Relaxed structures: Cmcm HfSi2(021) on Fm-3m Al(111)

2 cells of HfSi2(021) on 9 of Al(111), with [100] along [2-31]; the film is strained by +3.6% and +0.3% in the plane and −0.9% along its normal. The learned potential PET-MAD placed the film on the substrate, for up to three pairs of terminations. DFT then relaxed up to 6 Å on each side of the interface, with the rest of the substrate held and the rest of the film rigid, and the same atoms of each slab alone.

The interface (54 Al, 16 Hf and 32 Si atoms), relaxed in r2SCAN+rVV10:
102
Lattice="-1.4063 7.3076 0 -8.4381 0 0 0 0 38.4" pbc="T T F"
Al -7.034 0.803 6.622
Al -4.221 0.803 6.622
Al -1.408 0.803 6.622
Al -8.44 3.239 6.622
Al -5.627 3.239 6.622
Al -2.814 3.239 6.622
Al -7.034 5.675 6.622
Al -4.221 5.675 6.622
Al -1.408 5.675 6.622
Al -8.437 1.62 8.94
Al -5.624 1.62 8.94
Al -2.811 1.62 8.94
Al -7.03 4.056 8.94
Al -4.217 4.056 8.94
Al -1.405 4.056 8.94
Al -8.437 6.492 8.94
Al -5.624 6.492 8.94
Al -2.811 6.492 8.94
Al -5.625 0 11.236
Al -2.813 0 11.236
Al 0 0 11.236
Al -7.032 2.436 11.236
Al -4.219 2.436 11.236
Al -1.406 2.436 11.236
Al -8.438 4.872 11.236
Al -5.625 4.872 11.236
Al -2.813 4.872 11.236
Al -7.032 0.812 13.533
Al -4.219 0.812 13.533
Al -1.406 0.812 13.533
Al -8.438 3.248 13.533
Al -5.625 3.248 13.533
Al -2.813 3.248 13.533
Al -7.032 5.684 13.533
Al -4.219 5.684 13.533
Al -1.406 5.684 13.533
Al -8.421 1.583 15.845
Al -5.629 1.631 15.774
Al -2.77 1.563 15.769
Al -4.197 4.041 15.832
Al -8.441 6.459 15.801
Al -7.019 4.028 15.881
Al -1.375 4.035 15.857
Al -2.799 6.444 15.899
Al -5.6 6.465 15.861
Al -5.792 0.091 17.931
Al -4.145 2.357 17.965
Al -1.517 2.359 18.115
Al -0.018 0.034 18.198
Al -8.445 4.832 18.208
Al -5.637 4.844 18.228
Al -2.791 4.861 18.222
Al -7.177 2.435 18.285
Al -4.226 7.235 18.296
Si -5.374 2.983 19.968
Si -6.129 6.683 19.963
Si -1.277 5.805 20.279
Si -0.529 2.214 20.373
Hf -3.21 1.618 20.898
Hf -3.967 5.284 20.932
Hf -6.748 0.798 21.129
Hf -7.417 4.466 21.167
Si -0.993 0.197 21.799
Si -1.702 3.863 21.826
Si -4.974 3.131 22.257
Si -5.705 6.799 22.258
Si -7.195 2.603 23.108
Si -7.917 6.259 23.108
Si -2.144 1.852 23.466
Si -2.851 5.514 23.47
Hf -4.828 1.262 24.165
Hf -5.529 4.917 24.16
Hf -8.36 0.449 24.386
Hf -9.058 4.101 24.39
Si -3.292 3.507 25.067
Si -3.998 7.162 25.065
Si -6.655 2.763 25.436
Si -7.358 6.416 25.436
Si -8.836 2.242 26.354
Si -9.539 5.896 26.354
Si -3.748 1.511 26.708
Si -4.451 5.165 26.708
Hf -6.42 0.905 27.363
Hf -7.123 4.558 27.363
Hf -1.527 0.094 27.623
Hf -2.231 3.748 27.623
Si -4.893 3.153 28.259
Si -5.596 6.807 28.259
Si -8.213 2.411 28.687
Si -8.916 6.065 28.687
Si -1.951 1.899 29.59
Si -2.654 5.553 29.59
Si -5.416 1.151 30
Si -6.119 4.805 30
Hf -8.126 0.513 30.629
Hf -8.829 4.167 30.629
Hf -3.852 3.387 30.796
Hf -4.555 7.041 30.796
Si -6.464 2.84 31.453
Si -7.167 6.494 31.453
Si -1.779 1.935 31.901
Si -2.483 5.588 31.901

The strained slab of Cmcm HfSi2(021) alone (16 Hf and 32 Si atoms), relaxed in r2SCAN+rVV10:
48
Lattice="-1.4063 7.3076 0 -8.4381 0 0 0 0 25.6" pbc="T T F"
Si -5.34 3.064 6.795
Si -6.043 6.718 6.795
Si -0.655 2.167 7.148
Si -1.358 5.821 7.148
Hf -3.273 1.603 7.869
Hf -3.976 5.257 7.869
Hf -6.718 0.828 8.066
Hf -7.421 4.482 8.066
Si -0.975 0.193 8.648
Si -1.679 3.847 8.648
Si -5.187 3.085 9.1
Si -5.891 6.739 9.1
Si -7.341 2.588 9.994
Si -8.044 6.242 9.994
Si -2.188 1.854 10.393
Si -2.891 5.508 10.393
Hf -4.871 1.253 11.059
Hf -5.574 4.907 11.059
Hf -8.414 0.442 11.333
Hf -9.118 4.096 11.333
Si -3.337 3.493 11.972
Si -4.04 7.147 11.972
Si -6.701 2.757 12.347
Si -7.404 6.41 12.347
Si -0.443 2.236 13.265
Si -1.147 5.89 13.265
Si -3.793 1.505 13.619
Si -4.497 5.159 13.619
Hf -6.466 0.899 14.273
Hf -7.169 4.552 14.273
Hf -1.573 0.088 14.534
Hf -2.276 3.742 14.534
Si -4.939 3.147 15.17
Si -5.642 6.801 15.17
Si -8.258 2.405 15.598
Si -8.962 6.059 15.598
Si -1.996 1.893 16.501
Si -2.699 5.547 16.501
Si -5.462 1.145 16.911
Si -6.165 4.799 16.911
Hf -8.171 0.507 17.54
Hf -8.875 4.161 17.54
Hf -3.897 3.381 17.707
Hf -4.6 7.035 17.707
Si -6.509 2.834 18.364
Si -7.213 6.488 18.364
Si -1.825 1.929 18.812
Si -2.528 5.583 18.812
